Relaxed structures from a DFT study of a free-standing (100) film of 6 cation layers cut from non-polar orthorhombic (Pbcn) HfO2; indexed on a 4.9 × 5.7 × 5.2 Å cell, with 1 HF taken up on each face per 30 Å² cell

They can include metastable forms, forms that only their symmetry keeps from distorting, and reference structures, such as a clean host or a free molecule. Many lattices were held, and may come from another functional. Learned potentials proposed many of the starting structures, and made any amorphous part.

A film (2 F, 2 H, 12 Hf and 24 O atoms), relaxed in r2SCAN+rVV10:
40
Lattice="5.2045 0 0 0 5.7082 0 0 0 29.3" pbc="T T F"
H 0.787 1.32 7.016
F 0.813 3.175 7.254
O 0.338 0.564 7.42
O 2.916 5.347 7.417
Hf 1.389 4.672 8.384
Hf 3.912 0.806 8.663
O 4.819 5.041 9.601
O 2.19 0.518 9.747
O 2.244 3.397 9.787
O 4.796 2.237 9.874
Hf 1.287 1.846 10.966
Hf 3.88 3.831 10.983
O 2.997 2.255 12.09
O 0.405 3.472 12.068
O 0.398 0.609 12.32
O 3.016 5.089 12.333
Hf 3.902 1.013 13.431
Hf 1.299 4.694 13.424
O 2.197 0.604 14.533
O 4.806 5.114 14.543
O 4.807 2.26 14.759
O 2.197 3.458 14.769
Hf 1.299 1.84 15.878
Hf 3.902 3.867 15.871
O 3.016 2.235 16.969
O 0.398 3.463 16.982
O 0.406 0.618 17.233
O 2.997 5.109 17.212
Hf 3.88 0.977 18.319
Hf 1.288 4.7 18.336
O 4.797 5.091 19.428
O 2.245 0.544 19.514
O 2.191 3.372 19.556
O 4.821 2.186 19.701
Hf 3.914 3.659 20.639
Hf 1.391 1.817 20.918
O 2.917 2.492 21.885
O 0.339 3.417 21.883
F 0.824 0.317 22.049
H 0.789 4.174 22.284

A film (2 F, 2 H, 12 Hf and 24 O atoms), relaxed in r2SCAN+rVV10:
40
Lattice="5.2045 0 0 0 5.7082 0 0 0 29.6" pbc="T T F"
H 3.523 4.761 7.019
O 0.252 0.426 7.73
F 0.329 3.279 7.737
O 2.949 5.19 7.66
Hf 1.234 4.721 8.722
Hf 4.022 0.909 8.915
O 2.177 0.591 9.877
O 4.796 5.13 10.007
O 2.218 3.437 10.112
O 4.797 2.255 10.195
Hf 1.314 1.834 11.243
Hf 3.864 3.841 11.299
O 2.989 2.252 12.391
O 0.405 3.462 12.37
O 0.405 0.618 12.618
O 2.996 5.115 12.615
Hf 3.909 1.02 13.731
Hf 1.291 4.695 13.716
O 2.202 0.606 14.834
O 4.801 5.116 14.832
O 4.807 2.266 15.059
O 2.2 3.464 15.062
Hf 1.304 1.846 16.172
Hf 3.901 3.873 16.171
O 3.017 2.244 17.267
O 0.401 3.473 17.277
O 0.407 0.627 17.529
O 2.999 5.118 17.51
Hf 3.883 0.985 18.616
Hf 1.289 4.708 18.632
O 4.799 5.1 19.725
O 2.248 0.551 19.812
O 2.192 3.381 19.852
O 4.822 2.197 19.997
Hf 3.914 3.67 20.935
Hf 1.391 1.827 21.212
O 2.918 2.501 22.18
O 0.34 3.425 22.178
F 0.815 0.326 22.336
H 0.79 4.182 22.581
